Relaxed structures from a DFT study of an O vacancy near the interface of amorphous HfO2 on amorphous Al2O3

They can include metastable forms and reference structures, such as a clean host or a free molecule. Learned potentials proposed many of the starting structures, and made any amorphous part.

A periodic cell (Al52Hf40O157, charge -2), relaxed in r2SCAN:
249
Lattice="11 0 0 0 11 0 0 0 23.3476" pbc="T T T"
Al 7.759 5.708 0.014
Al 3.223 7.23 0.056
O 0.767 4.555 0.177
Hf 0.05 6.616 0.254
Hf 1.02 9.719 0.263
Hf 4.718 2.213 0.459
O 9.713 3.065 0.547
O 3.732 5.514 0.551
O 7.016 7.224 0.635
O 2.663 0.217 0.758
Hf 8.224 1.817 0.815
Hf 4.376 9.989 1.048
Hf 7.973 8.944 1.059
O 1.702 7.612 1.243
O 9.917 8.142 1.174
O 4.34 7.878 1.366
O 8.539 10.97 1.53
O 7.445 4.972 1.616
O 1.089 2.006 1.712
Hf 5.335 5.848 1.842
O 6.256 9.824 1.837
O 5.055 3.767 1.925
O 10.131 5.588 2.04
O 4.579 1.159 2.127
Hf 0.081 3.776 2.151
O 0.728 9.98 2.273
O 7.171 1.837 2.692
Hf 2.412 0.777 2.793
O 3.424 9.94 2.897
O 1.638 4.499 3.055
Hf 2.806 8.006 3.088
Hf 10.572 8.482 3.101
O 8.395 9.061 3.181
Hf 8.461 5.281 3.325
O 3.866 6.302 3.321
Hf 7.314 10.898 3.352
O 6.572 6.466 3.514
Hf 5.325 2.658 3.638
O 9.55 3.477 3.554
O 1.034 7.318 3.787
O 3.483 1.908 4.151
O 9.393 7.013 4.163
O 7.066 3.978 4.355
O 8.924 0.532 4.511
O 1.261 0.85 4.458
O 4.532 4.263 4.586
Hf 2.647 5.116 4.589
Hf 7.457 7.942 4.733
O 6.296 9.726 4.722
Hf 8.376 2.495 4.998
O 10.703 9.202 5.009
O 3.182 8.3 5.098
O 6.414 1.549 5.157
Hf 10.74 0.137 5.483
O 1.861 3.504 5.543
Hf 5.781 5.541 5.613
O 7.789 6.035 5.715
O 5.747 7.544 5.901
O 1.441 6.06 6.045
Hf 10.652 7.199 5.983
Hf 4.611 9.254 5.989
O 4.121 0.226 6.063
Hf 2.6 1.627 6.07
O 10.132 5.121 6.075
O 10.29 2.091 6.166
O 8.511 8.631 6.245
O 3.903 5.613 6.696
O 1.399 0.033 6.841
O 4.274 2.786 6.882
O 8.151 3.203 6.859
Hf 0.665 4.16 7.013
Hf 5.609 1.24 7.155
O 0.967 8.221 7.303
Hf 8.485 5.141 7.443
O 9.879 10.657 7.424
O 7.689 0.866 7.516
O 6.36 5.002 7.508
Hf 7.897 9.871 7.579
Hf 2.617 6.962 7.656
O 5.854 10.129 7.665
O 1.605 2.455 7.829
O 9.665 6.947 7.802
O 3.728 8.696 7.873
Hf 9.402 1.83 8.045
Hf 0.639 9.942 8.343
O 10.087 3.835 8.398
Hf 4.748 4.147 8.377
O 1.493 5.382 8.417
O 3.861 0.82 8.663
O 5.91 2.482 8.811
O 4.094 5.955 9.298
O -0.001 0.851 9.36
O 8.381 9.239 9.355
Hf 4.29 9.964 9.42
O 8.4 5.513 9.503
Hf 2.193 1.681 9.603
O 3.208 3.538 9.66
O 2.117 10.356 9.735
Hf 9.44 7.346 9.816
O 10.99 8.7 9.908
O 8.842 2.216 9.963
O 2.222 7.338 9.962
O 5.786 8.485 10.02
Hf 2.187 5.247 10.296
O 5.884 0.01 10.373
O 0.8 3.78 10.541
Hf 9.577 4.072 10.492
Hf 5.532 2.006 10.76
O 5.588 4.046 10.805
Hf 4.529 7.164 10.873
O 10.54 6.058 10.983
Hf 7.243 9.631 11.045
O 3.687 1.506 11.233
O 3.643 8.992 11.242
Hf 10.193 0.851 11.264
Hf 1.523 8.902 11.34
O 8.385 7.883 11.469
O 1.265 1.448 11.591
O 8.265 0.275 11.737
O 8.245 4.46 12.021
Al 6.51 4.784 12.04
O 3.21 5.958 12.014
O 6.139 6.53 12.024
O 10.148 2.708 12.088
O 10.964 10.119 12.089
Al 0.855 3.179 12.216
O 6.444 2.062 12.614
Al 2.725 1.207 12.717
Al 10.742 6.28 12.744
O 1.111 7.455 12.829
Al 7.497 7.351 12.953
O 6.845 9.111 12.985
O 0.628 4.776 13.086
O 2.109 10.449 13.198
Al 8.101 1.338 13.275
O 2.225 2.909 13.354
O 9.069 6.341 13.543
O 4.219 0.644 13.646
Al 2.733 6.606 13.631
O 9.802 0.729 13.672
O 6.574 4.599 13.828
Al 8.361 4.544 13.945
Al 0.313 10.661 13.858
O 3.53 8.193 13.992
Al 5.611 1.559 14.128
Al 3.56 10.014 14.248
O 8.61 2.806 14.261
O 7.004 0.489 14.485
O 4.361 5.871 14.484
Al 1.507 4.068 14.671
O 6.75 7.298 14.717
Al 6.826 9.728 14.652
O 0.846 1.185 14.877
Al 10.19 2.097 14.9
Al 4.896 7.537 15.014
Al 5.383 4.613 15.108
O 1.931 5.817 15.066
O 10.807 9.619 15.202
O 5.216 2.809 15.337
O 10.812 3.787 15.318
O 5.172 9.5 15.273
O 8.21 9.174 15.609
O 8.402 5.181 15.769
O 3.031 10.768 15.769
Al 8.189 7.285 15.875
Al 2.174 1.315 16.035
O 2.38 3.175 15.987
O 9.962 7.058 16.188
O 9.623 1.198 16.318
Al 10.21 5.144 16.419
Al 9.312 10.399 16.358
Al 0.038 8.434 16.496
O 4.33 7.368 16.68
Al 2.218 6.212 16.813
O 5.847 4.858 16.86
Al 4.336 10.282 16.987
Al 5.487 2.395 17.115
O 1.607 7.888 17.134
O 5.255 0.73 17.246
O 7.234 2.804 17.346
Al 7.636 4.604 17.314
O 0.68 5.463 17.343
O 7.351 7.143 17.469
Al 8.51 1.628 17.588
O 10.348 9.681 17.633
O 8.007 10.95 17.612
O 2.466 1.521 17.74
Al 2.525 3.356 17.791
Al 5.619 7.624 17.824
O 9.534 4.293 17.886
O 3.179 5.159 17.876
O 5.548 9.349 18.03
O 2.953 10.045 18.19
O 4.402 3.152 18.382
Al 4.896 4.959 18.441
Al 2.113 8.627 18.671
Al 6.913 10.209 18.737
O 1.135 3.517 18.943
Al 0.118 5.028 19.034
O 7.598 5.072 19.053
O 9.143 2 19.16
O 5.326 6.556 19.163
Al 8.008 6.91 19.249
Al 2.689 0.489 19.251
Al 10.698 10.339 19.267
O 9.748 6.771 19.378
O 7.701 8.802 19.487
O 0.862 0.606 19.557
Al 8.796 3.786 19.596
O 0.669 8.927 19.659
O 1.139 6.219 19.93
O 3.072 7.897 19.912
O 6.748 0.394 20.118
Al 1.001 2.285 20.215
O 2.757 2 20.257
O 5.352 4.41 20.267
Al 3.978 3.206 20.431
Al 10.969 7.476 20.397
O 9.472 10.708 20.439
O 10.22 4.262 20.532
O 3.781 10.652 20.516
Al 8.337 1.2 20.601
Al 2.692 6.316 20.795
O 7.846 2.98 20.886
Al 5.711 6.068 20.997
O 7.272 6.937 20.98
O 2.989 4.541 21.144
Al 3.956 8.881 21.133
Al 7.245 8.683 21.192
Al 5.298 0.258 21.264
O 5.078 2.21 21.431
O 5.653 9.342 21.42
Al 6.398 3.448 21.665
O 4.319 6.961 21.713
O 0.5 2.504 21.903
O 10.865 7.924 22.081
Al 9.709 10.504 22.246
O 8.621 0.971 22.361
Al 10.382 3.905 22.371
O 6.389 5.062 22.416
O 1.927 6.393 22.423
O 8.265 9.33 22.448
O 3.067 8.99 22.72
O 9.41 5.494 22.764
Al 2.514 4.589 22.927
O 5.18 0.315 23.047
O 2.886 2.825 23.232
Al 1.426 1.53 23.274
O 6.64 2.669 23.318

A periodic cell (Al52Hf40O157, charge -1, net moment 1 μB), relaxed in r2SCAN:
249
Lattice="11 0 0 0 11 0 0 0 23.3476" pbc="T T T"
Al 7.757 5.717 -0.002
Al 3.252 7.243 0.019
O 0.772 4.551 0.155
Hf 0.035 6.597 0.23
Hf 1.038 9.65 0.31
Hf 4.757 2.29 0.442
O 9.713 3.071 0.545
O 3.738 5.534 0.546
O 2.495 0.225 0.613
O 7.02 7.232 0.634
Hf 8.229 1.813 0.809
Hf 4.393 10.024 0.992
Hf 7.977 8.947 1.066
O 1.685 7.674 1.162
O 9.945 8.168 1.158
O 4.35 7.9 1.344
O 8.563 10.966 1.531
O 7.453 4.982 1.605
O 1.068 2.024 1.686
Hf 5.345 5.87 1.839
O 6.248 9.851 1.807
O 5.07 3.79 1.929
O 4.451 1.191 2.045
O 10.137 5.614 2.027
Hf 0.067 3.803 2.165
O 0.723 9.979 2.288
O 7.087 1.799 2.631
Hf 2.368 0.79 2.778
O 3.38 9.979 2.758
O 1.631 4.48 3.066
Hf 2.834 8.022 3.054
Hf 10.586 8.428 3.113
O 8.385 9.041 3.171
Hf 8.434 5.275 3.326
O 3.873 6.315 3.312
Hf 7.334 10.902 3.356
O 9.538 3.48 3.548
O 6.572 6.47 3.509
Hf 5.301 2.663 3.642
O 1.089 7.28 3.698
O 3.482 1.88 4.153
O 9.392 6.992 4.173
O 7.069 3.974 4.346
O 8.931 0.555 4.498
O 1.251 0.884 4.454
O 4.511 4.258 4.595
Hf 2.624 5.168 4.609
Hf 7.44 7.941 4.735
O 6.315 9.747 4.731
Hf 8.37 2.509 5.033
O 3.184 8.453 4.992
O 10.722 9.192 4.986
O 6.419 1.562 5.146
Hf 10.744 0.13 5.479
O 1.891 3.527 5.568
Hf 5.723 5.557 5.639
O 7.746 6.05 5.748
O 5.742 7.579 5.89
O 1.339 6.074 6.033
Hf 10.541 7.2 6.04
Hf 4.609 9.274 6.001
O 4.142 0.256 6.072
Hf 2.609 1.641 6.095
O 10.061 5.1 6.102
O 10.275 2.099 6.177
O 8.548 8.613 6.233
O 3.821 5.817 6.516
O 1.398 0.033 6.831
O 8.099 3.187 6.895
O 4.316 2.819 6.974
Hf 0.627 4.147 7.003
Hf 5.627 1.24 7.161
O 0.913 8.224 7.302
O 9.881 10.642 7.412
O 7.704 0.836 7.489
O 6.286 5.011 7.525
Hf 8.429 5.123 7.469
Hf 2.553 6.963 7.644
Hf 7.899 9.846 7.578
O 5.856 10.125 7.68
O 1.585 2.444 7.832
O 9.61 6.93 7.837
O 3.689 8.699 7.845
Hf 9.402 1.81 8.066
Hf 0.632 9.944 8.35
O 10.06 3.818 8.409
O 1.48 5.355 8.4
Hf 4.848 4.051 8.576
O 3.845 0.799 8.656
O 5.971 2.375 8.894
O 4.1 5.912 9.294
O 10.983 0.832 9.364
O 8.38 9.241 9.363
Hf 4.27 9.94 9.408
O 8.371 5.492 9.526
Hf 2.193 1.667 9.603
O 3.171 3.524 9.678
O 2.109 10.345 9.74
Hf 9.427 7.334 9.844
O 2.217 7.321 9.937
O 10.981 8.688 9.91
O 8.835 2.19 9.978
O 5.782 8.458 10.008
Hf 2.167 5.24 10.286
O 5.853 10.956 10.404
O 0.773 3.784 10.546
Hf 9.569 4.054 10.503
Hf 5.582 1.912 10.846
O 5.604 3.999 10.77
Hf 4.521 7.143 10.859
O 10.528 6.049 10.993
Hf 7.235 9.601 11.056
O 3.705 1.5 11.237
O 3.632 8.968 11.23
Hf 10.181 0.839 11.279
Hf 1.515 8.89 11.341
O 8.368 7.863 11.482
O 1.271 1.444 11.583
O 8.24 0.267 11.753
O 8.234 4.432 12.029
Al 6.501 4.755 12.037
O 3.202 5.945 12.005
O 6.128 6.498 12.016
O 10.148 2.693 12.099
O 10.965 10.111 12.094
Al 0.855 3.171 12.216
Al 2.731 1.203 12.718
O 6.455 2.067 12.675
Al 10.738 6.268 12.756
O 1.107 7.445 12.824
Al 7.478 7.322 12.963
O 6.83 9.087 12.993
O 0.626 4.765 13.091
O 2.115 10.446 13.2
Al 8.109 1.321 13.309
O 2.229 2.902 13.351
O 9.06 6.323 13.548
O 4.233 0.636 13.643
Al 2.734 6.599 13.624
O 9.809 0.718 13.676
O 6.567 4.587 13.832
Al 0.323 10.654 13.863
Al 8.356 4.529 13.953
O 3.531 8.187 13.993
Al 5.615 1.539 14.179
O 8.616 2.795 14.281
Al 3.563 10.008 14.251
O 7.011 0.466 14.511
O 4.36 5.861 14.486
Al 1.512 4.067 14.668
O 6.746 7.284 14.728
Al 6.827 9.703 14.661
O 0.854 1.181 14.88
Al 10.204 2.093 14.908
Al 4.89 7.527 15.018
Al 5.382 4.606 15.118
O 1.933 5.818 15.062
O 10.812 9.612 15.202
O 10.822 3.782 15.327
O 5.171 9.49 15.284
O 5.221 2.802 15.368
O 8.216 9.158 15.613
O 8.408 5.173 15.78
O 3.047 10.779 15.769
Al 8.197 7.273 15.878
Al 2.181 1.32 16.037
O 2.392 3.177 15.982
O 9.971 7.049 16.19
O 9.635 1.189 16.32
Al 10.225 5.144 16.42
Al 9.317 10.39 16.355
Al 0.045 8.427 16.494
O 4.327 7.354 16.685
Al 2.24 6.221 16.805
O 5.855 4.856 16.871
Al 4.345 10.286 16.99
Al 5.501 2.395 17.142
O 1.617 7.893 17.13
O 5.273 0.728 17.27
Al 7.643 4.612 17.326
O 0.701 5.465 17.339
O 7.248 2.808 17.369
O 7.359 7.14 17.476
Al 8.521 1.622 17.587
O 10.353 9.674 17.632
O 8.014 10.946 17.61
O 2.477 1.531 17.743
Al 2.533 3.367 17.782
Al 5.626 7.623 17.82
O 9.562 4.303 17.903
O 3.19 5.162 17.876
O 5.548 9.344 18.034
O 2.959 10.055 18.188
O 4.404 3.154 18.402
Al 4.904 4.968 18.444
Al 2.122 8.636 18.663
Al 6.913 10.214 18.73
O 1.157 3.523 18.945
Al 0.139 5.031 19.026
O 7.621 5.078 19.067
Al 2.698 0.499 19.248
O 9.169 1.993 19.155
O 5.335 6.566 19.168
Al 8.016 6.918 19.258
Al 10.708 10.344 19.255
O 9.754 6.774 19.405
O 7.699 8.811 19.494
O 0.871 0.61 19.559
Al 8.825 3.785 19.59
O 0.683 8.937 19.656
O 1.147 6.229 19.924
O 3.085 7.912 19.908
O 6.76 0.402 20.116
Al 1.003 2.29 20.209
O 2.759 1.998 20.281
O 5.369 4.423 20.258
Al 3.986 3.213 20.407
Al 10.986 7.491 20.397
O 9.488 10.707 20.439
O 10.263 4.219 20.543
O 3.805 10.662 20.505
Al 8.351 1.202 20.592
Al 2.704 6.326 20.773
O 7.869 2.984 20.875
Al 5.721 6.082 20.991
O 7.281 6.952 20.996
O 3.004 4.553 21.128
Al 3.978 8.899 21.12
Al 7.262 8.701 21.203
Al 5.311 0.287 21.254
O 5.092 2.234 21.417
O 5.67 9.366 21.465
Al 6.416 3.468 21.631
O 4.33 6.979 21.71
O 0.52 2.446 21.928
O 10.902 7.952 22.087
Al 9.728 10.517 22.236
O 8.636 0.974 22.357
Al 10.385 3.885 22.372
O 6.383 5.071 22.411
O 1.938 6.396 22.407
O 8.311 9.33 22.456
O 9.412 5.496 22.745
O 3.089 9.011 22.716
Al 2.524 4.627 22.907
O 5.167 0.376 23.034
O 2.907 2.869 23.226
Al 1.488 1.65 23.295
O 6.679 2.693 23.289

A periodic cell (Al52Hf40O157, charge +1, net moment 1 μB), relaxed in r2SCAN:
249
Lattice="11 0 0 0 11 0 0 0 23.3476" pbc="T T T"
O 0.771 4.526 0.117
Hf 0.006 6.561 0.251
Hf 1.059 9.521 0.293
Hf 4.78 2.323 0.427
O 9.701 3.073 0.54
O 3.744 5.529 0.545
O 7.004 7.219 0.667
Hf 8.199 1.815 0.798
Hf 4.528 10.008 0.903
O 1.661 7.687 1.144
Hf 7.966 8.919 1.13
O 9.919 8.151 1.151
O 4.406 7.845 1.333
O 8.538 10.95 1.482
O 7.477 4.966 1.596
O 1.125 2.064 1.656
O 4.143 1.032 1.765
Hf 5.36 5.867 1.845
O 6.232 9.811 1.894
O 5.059 3.744 1.958
O 10.188 5.641 1.999
Hf 0.067 3.818 2.18
O 0.562 10.048 2.198
O 3.067 9.913 2.268
O 6.9 1.714 2.508
Hf 2.28 0.77 2.748
Hf 2.888 7.986 3.004
O 1.616 4.501 3.078
Hf 10.608 8.436 3.125
O 8.408 9.06 3.192
Hf 8.421 5.279 3.334
O 3.904 6.284 3.328
Hf 7.37 10.937 3.421
O 9.55 3.492 3.539
O 6.6 6.479 3.499
Hf 5.338 2.702 3.716
O 1.156 7.317 3.694
O 3.549 1.799 4.072
O 9.411 6.98 4.161
O 7.106 3.967 4.34
O 8.994 0.625 4.454
O 1.274 0.92 4.461
Hf 2.62 5.172 4.64
O 4.524 4.258 4.657
O 3.31 8.787 4.744
Hf 7.46 7.945 4.752
O 6.407 9.79 4.811
O 10.737 9.212 4.965
O 6.511 1.556 5.115
Hf 8.429 2.548 5.103
Hf 10.775 0.138 5.497
O 1.936 3.512 5.57
Hf 5.702 5.595 5.692
O 7.736 6.061 5.772
O 5.75 7.616 5.871
O 1.295 6.051 6.028
Hf 4.644 9.318 6.032
O 4.217 0.305 6.081
Hf 2.657 1.637 6.115
O 10.025 5.06 6.106
Hf 10.502 7.177 6.063
O 10.297 2.121 6.209
O 8.602 8.582 6.241
O 3.783 5.968 6.433
O 1.434 0.025 6.817
O 4.378 2.836 7.016
O 8.069 3.179 6.952
Hf 0.619 4.11 7
Hf 5.673 1.253 7.215
O 0.899 8.222 7.282
O 9.91 10.634 7.4
O 7.744 0.82 7.492
Hf 8.417 5.116 7.507
O 6.256 5.04 7.556
Hf 7.924 9.831 7.577
Hf 2.504 6.966 7.683
O 5.883 10.126 7.709
O 1.615 2.421 7.825
O 3.667 8.714 7.808
O 9.617 6.895 7.859
Hf 9.428 1.796 8.117
O 10.067 3.808 8.428
O 1.5 5.302 8.384
Hf 0.652 9.944 8.361
O 3.873 0.786 8.655
Hf 4.9 4.023 8.683
O 6.021 2.338 8.959
O 4.12 5.898 9.312
O 10.992 0.819 9.37
O 8.391 9.236 9.363
Hf 4.283 9.917 9.414
Hf 2.221 1.659 9.616
O 8.369 5.481 9.552
O 3.177 3.518 9.683
O 2.128 10.343 9.742
O 2.178 7.303 9.884
Hf 9.435 7.326 9.865
O 10.984 8.695 9.904
O 8.851 2.179 10.007
O 5.799 8.44 10.004
Hf 2.169 5.235 10.289
O 5.844 10.923 10.437
Hf 9.582 4.05 10.535
O 0.78 3.78 10.557
O 5.613 3.971 10.807
Hf 5.621 1.867 10.906
Hf 4.567 7.116 10.876
O 10.534 6.044 11.007
Hf 7.252 9.591 11.069
O 3.724 1.502 11.238
O 3.631 8.924 11.212
Hf 10.197 0.833 11.305
Hf 1.518 8.876 11.341
O 8.383 7.857 11.494
O 1.293 1.439 11.585
O 8.246 0.262 11.769
O 3.201 5.956 11.993
O 6.153 6.473 12.035
O 10.17 2.689 12.12
O 8.248 4.418 12.061
Al 6.514 4.726 12.08
O 10.992 10.105 12.1
Al 0.879 3.166 12.227
Al 2.754 1.199 12.724
O 6.489 2.071 12.719
Al 10.745 6.264 12.773
O 1.115 7.444 12.822
Al 7.497 7.311 12.979
O 6.836 9.073 12.999
O 0.647 4.766 13.098
O 2.139 10.45 13.222
Al 8.132 1.309 13.342
O 2.252 2.899 13.361
O 4.279 0.619 13.615
O 9.069 6.319 13.566
Al 2.736 6.602 13.617
O 9.835 0.714 13.68
O 6.575 4.553 13.871
Al 0.35 10.653 13.873
Al 8.369 4.516 13.988
O 3.55 8.182 13.988
Al 5.64 1.52 14.204
O 8.639 2.784 14.31
Al 3.596 10.009 14.258
O 7.032 0.446 14.54
O 4.369 5.831 14.474
Al 1.528 4.087 14.672
O 6.749 7.28 14.738
Al 6.833 9.679 14.671
O 0.875 1.186 14.891
Al 10.232 2.097 14.919
Al 4.893 7.499 15.011
Al 5.37 4.568 15.139
O 1.946 5.839 15.065
O 10.824 9.611 15.2
O 10.843 3.793 15.345
O 5.178 9.48 15.305
O 5.233 2.745 15.43
O 8.224 9.149 15.626
O 8.424 5.172 15.8
O 3.119 10.849 15.771
Al 8.203 7.272 15.888
Al 2.201 1.355 16.037
O 2.417 3.204 15.983
O 9.976 7.05 16.204
O 9.665 1.188 16.329
Al 10.256 5.166 16.431
Al 9.323 10.389 16.351
Al 0.055 8.424 16.485
O 4.284 7.298 16.672
Al 2.305 6.259 16.799
O 5.85 4.853 16.883
Al 4.342 10.307 17.014
O 1.63 7.917 17.132
Al 5.532 2.364 17.206
Al 7.635 4.648 17.337
O 0.741 5.5 17.344
O 7.274 2.827 17.41
O 5.363 0.681 17.456
O 7.34 7.133 17.475
Al 8.552 1.633 17.587
O 10.356 9.665 17.623
O 8.035 10.959 17.624
O 2.494 1.56 17.749
Al 2.537 3.396 17.776
Al 5.595 7.596 17.803
O 9.604 4.364 17.943
O 3.195 5.165 17.908
O 5.488 9.305 18.02
O 2.938 10.091 18.188
O 4.41 3.147 18.427
Al 4.906 4.96 18.453
Al 2.111 8.667 18.657
Al 6.809 10.29 18.662
O 1.163 3.54 18.942
Al 0.167 5.044 19.015
O 7.626 5.109 19.078
O 9.204 2.012 19.161
O 5.312 6.565 19.173
Al 10.699 10.358 19.217
Al 2.683 0.526 19.252
Al 7.978 6.972 19.264
O 0.846 0.63 19.546
O 9.696 6.918 19.5
O 7.571 8.861 19.486
Al 8.837 3.822 19.581
O 0.697 8.989 19.677
O 3.067 7.941 19.913
O 1.1 6.273 19.954
O 6.749 0.427 20.125
Al 0.967 2.302 20.181
O 2.723 2.013 20.314
O 5.37 4.425 20.264
Al 3.962 3.226 20.399
Al 10.982 7.571 20.435
O 9.47 10.684 20.414
O 10.27 4.252 20.546
O 3.806 10.684 20.503
Al 8.338 1.238 20.561
Al 2.683 6.352 20.748
O 7.881 3.008 20.869
Al 5.698 6.088 20.982
O 7.242 6.968 21.009
O 2.989 4.589 21.097
Al 3.948 8.934 21.119
Al 5.305 0.331 21.241
Al 7.172 8.707 21.184
O 5.069 2.262 21.429
Al 6.41 3.493 21.601
O 5.617 9.384 21.56
O 4.311 6.988 21.706
O 0.436 2.419 21.903
O 10.997 8.139 22.157
Al 9.512 10.435 22.15
O 8.644 0.969 22.336
Al 10.343 3.893 22.349
O 6.359 5.083 22.416
O 1.927 6.421 22.41
O 8.244 9.263 22.47
O 9.407 5.54 22.73
O 3.115 9.01 22.767
Al 2.535 4.684 22.874
O 5.272 0.415 23.017
Al 1.497 1.911 23.242
O 2.949 2.948 23.186
O 1.907 0.241 23.31
O 6.705 2.72 23.251
Al 7.735 5.728 23.334
Al 3.31 7.227 23.338

A periodic cell (Al52Hf40O157, charge +2), relaxed in r2SCAN:
249
Lattice="11 0 0 0 11 0 0 0 23.3476" pbc="T T T"
O 0.81 4.38 0.122
Hf 0.113 6.436 0.233
Hf 1.327 9.305 0.368
Hf 4.665 2.282 0.548
O 9.825 2.974 0.522
O 3.782 5.277 0.458
O 7.306 7.35 0.52
Hf 4.909 9.613 0.488
Hf 8.217 1.858 0.839
O 1.869 7.438 1.109
Hf 8.282 8.944 1.114
O 4.512 7.646 1.165
O 10.257 8.201 1.193
O 3.127 9.992 1.428
O 8.709 0.017 1.501
O 7.557 4.966 1.462
O 1.22 1.705 1.701
O 6.431 9.799 1.71
Hf 5.36 5.744 1.896
O 5.12 3.746 2.002
O 10.342 5.572 2.011
O 4.369 1.214 2.138
Hf 0.187 3.66 2.182
O 1.04 9.672 2.442
O 7.068 1.754 2.628
Hf 2.976 8.126 2.815
Hf 2.543 0.511 2.994
O 1.737 4.393 3.014
Hf 8.489 5.23 3.205
Hf 10.772 8.228 3.243
O 8.536 9.024 3.181
O 3.943 6.417 3.309
O 6.713 6.477 3.359
Hf 7.485 10.91 3.351
O 9.615 3.441 3.49
Hf 5.28 2.647 3.748
O 1.464 7.208 3.745
O 3.428 9.62 4.113
O 9.44 6.887 4.189
O 3.492 1.857 4.252
O 7.191 4.04 4.312
O 8.965 0.61 4.528
O 1.245 0.9 4.472
O 4.512 4.32 4.595
Hf 2.532 5.306 4.593
Hf 7.406 7.941 4.684
O 6.407 9.842 4.691
O 10.803 9.149 4.984
Hf 8.399 2.577 5.1
O 6.442 1.676 5.225
Hf 10.765 0.129 5.516
O 5.511 7.674 5.515
O 1.878 3.619 5.59
Hf 5.59 5.644 5.714
O 7.571 6.238 5.913
Hf 4.6 9.474 5.862
O 1.157 6.098 6.04
O 4.153 0.39 6.135
Hf 2.596 1.744 6.196
O 10.261 2.139 6.22
O 9.884 5.103 6.178
Hf 10.343 7.202 6.173
O 8.551 8.657 6.158
O 3.668 6.061 6.367
O 1.386 0.066 6.866
O 8.01 3.193 6.963
Hf 0.531 4.164 7.004
O 4.302 2.893 7.07
Hf 5.641 1.313 7.236
O 0.786 8.238 7.342
O 9.861 10.646 7.401
O 5.841 10.104 7.534
O 7.687 0.827 7.596
O 6.132 5.062 7.572
Hf 8.284 5.135 7.559
O 3.585 8.781 7.621
Hf 7.892 9.844 7.578
Hf 2.407 7.016 7.688
O 1.534 2.491 7.869
O 9.437 6.966 7.918
Hf 9.382 1.824 8.135
O 1.425 5.343 8.393
Hf 0.583 9.981 8.402
O 9.992 3.833 8.454
O 3.824 0.804 8.656
Hf 4.832 4.041 8.755
O 5.981 2.372 8.987
O 4.06 5.926 9.318
Hf 4.216 9.905 9.337
O 10.938 0.832 9.389
O 8.337 9.267 9.379
Hf 2.181 1.684 9.634
O 8.301 5.487 9.599
O 3.099 3.558 9.723
O 2.094 10.354 9.743
O 2.142 7.362 9.855
Hf 9.384 7.357 9.917
O 5.74 8.445 9.935
O 10.93 8.724 9.948
O 8.808 2.19 10.036
Hf 2.09 5.28 10.298
O 5.787 10.924 10.353
O 0.72 3.806 10.569
Hf 9.54 4.061 10.553
O 5.561 3.97 10.845
Hf 5.611 1.856 10.922
Hf 4.535 7.137 10.878
O 10.509 6.07 11.022
Hf 7.178 9.612 11.063
O 3.705 1.53 11.232
O 3.611 8.952 11.192
Hf 10.141 0.846 11.325
Hf 1.491 8.91 11.363
O 8.322 7.891 11.515
O 1.262 1.453 11.58
O 8.18 0.269 11.78
O 3.154 5.991 11.984
O 6.115 6.487 12.038
O 10.136 2.694 12.143
O 8.217 4.431 12.086
Al 6.481 4.738 12.097
O 10.959 10.126 12.115
Al 0.843 3.179 12.231
Al 2.73 1.213 12.711
O 6.466 2.084 12.738
Al 10.718 6.285 12.792
O 1.088 7.466 12.834
Al 7.451 7.328 12.992
O 6.762 9.089 12.999
O 0.617 4.782 13.103
O 2.118 10.452 13.202
Al 8.097 1.318 13.367
O 2.222 2.906 13.356
O 4.258 0.626 13.597
O 9.037 6.348 13.579
Al 2.711 6.616 13.619
O 9.796 0.713 13.691
O 6.554 4.57 13.886
Al 0.324 10.66 13.878
Al 8.346 4.521 13.997
O 3.541 8.19 13.986
Al 5.608 1.527 14.208
Al 3.578 10.014 14.237
O 8.61 2.789 14.334
O 4.348 5.837 14.477
O 6.997 0.454 14.562
Al 1.508 4.088 14.663
Al 6.82 9.684 14.676
O 6.736 7.294 14.75
O 0.853 1.185 14.887
Al 10.205 2.093 14.93
Al 4.88 7.501 15.012
Al 5.354 4.58 15.149
O 1.932 5.836 15.061
O 10.82 9.614 15.21
O 10.83 3.781 15.343
O 5.165 9.487 15.315
O 5.21 2.754 15.436
O 8.224 9.154 15.616
O 3.119 10.849 15.75
O 8.424 5.178 15.804
Al 8.222 7.267 15.873
Al 2.202 1.351 16.005
O 2.414 3.207 15.965
O 9.997 7.033 16.192
O 9.64 1.172 16.343
Al 10.258 5.157 16.425
Al 9.319 10.374 16.373
Al 0.061 8.413 16.473
O 4.311 7.298 16.682
Al 2.299 6.231 16.793
O 5.866 4.879 16.883
Al 4.379 10.276 16.968
O 1.625 7.881 17.112
Al 5.531 2.349 17.19
Al 7.649 4.647 17.342
O 0.759 5.439 17.336
O 7.261 2.827 17.404
O 5.34 0.676 17.477
O 7.397 7.168 17.487
Al 8.525 1.618 17.6
O 10.354 9.627 17.634
O 2.529 1.542 17.71
Al 2.558 3.384 17.745
O 8.035 10.936 17.684
Al 5.646 7.598 17.782
O 9.608 4.365 17.945
O 3.21 5.173 17.93
O 5.528 9.3 18.011
O 2.971 10.02 18.136
O 4.415 3.151 18.4
Al 4.935 4.978 18.447
Al 2.139 8.605 18.631
Al 6.812 10.267 18.73
O 1.21 3.483 18.945
Al 0.192 4.965 18.998
O 7.644 5.125 19.091
Al 2.741 0.452 19.16
O 9.146 2.039 19.171
O 5.42 6.577 19.172
Al 10.737 10.313 19.213
Al 7.988 6.997 19.291
O 0.915 0.568 19.482
Al 8.828 3.832 19.597
O 9.684 7.033 19.571
O 7.514 8.858 19.611
O 0.76 8.963 19.691
O 3.12 7.81 19.823
O 1.098 6.226 19.915
Al 1.069 2.21 20.139
O 6.744 0.39 20.218
O 5.382 4.414 20.236
O 2.822 1.88 20.272
Al 4.008 3.172 20.3
O 3.946 10.53 20.43
O 9.56 10.766 20.425
O 10.27 4.284 20.518
Al 0.04 7.551 20.467
Al 8.34 1.249 20.59
Al 2.692 6.215 20.674
O 7.905 3.036 20.942
Al 5.778 6.039 20.95
O 2.972 4.436 21.039
Al 4.021 8.782 21.025
O 7.331 6.932 21.105
Al 5.227 0.466 21.218
Al 7.323 8.683 21.345
O 5.094 2.266 21.368
O 4.327 6.854 21.636
Al 6.406 3.457 21.666
O 0.419 2.392 21.796
O 5.669 9.185 21.865
O 0.173 8.064 22.212
Al 9.756 10.656 22.162
Al 10.361 3.851 22.29
O 8.666 1.022 22.363
O 6.383 5.059 22.416
O 1.944 6.217 22.351
O 8.554 9.355 22.462
O 3.07 8.836 22.575
O 9.497 5.492 22.722
Al 2.525 4.441 22.808
O 0.4 10.97 22.933
O 4.951 0.416 22.985
O 2.795 2.629 23.155
Al 7.793 5.79 23.203
Al 3.348 6.974 23.24
Al 1.172 1.691 23.261
O 6.602 2.603 23.303
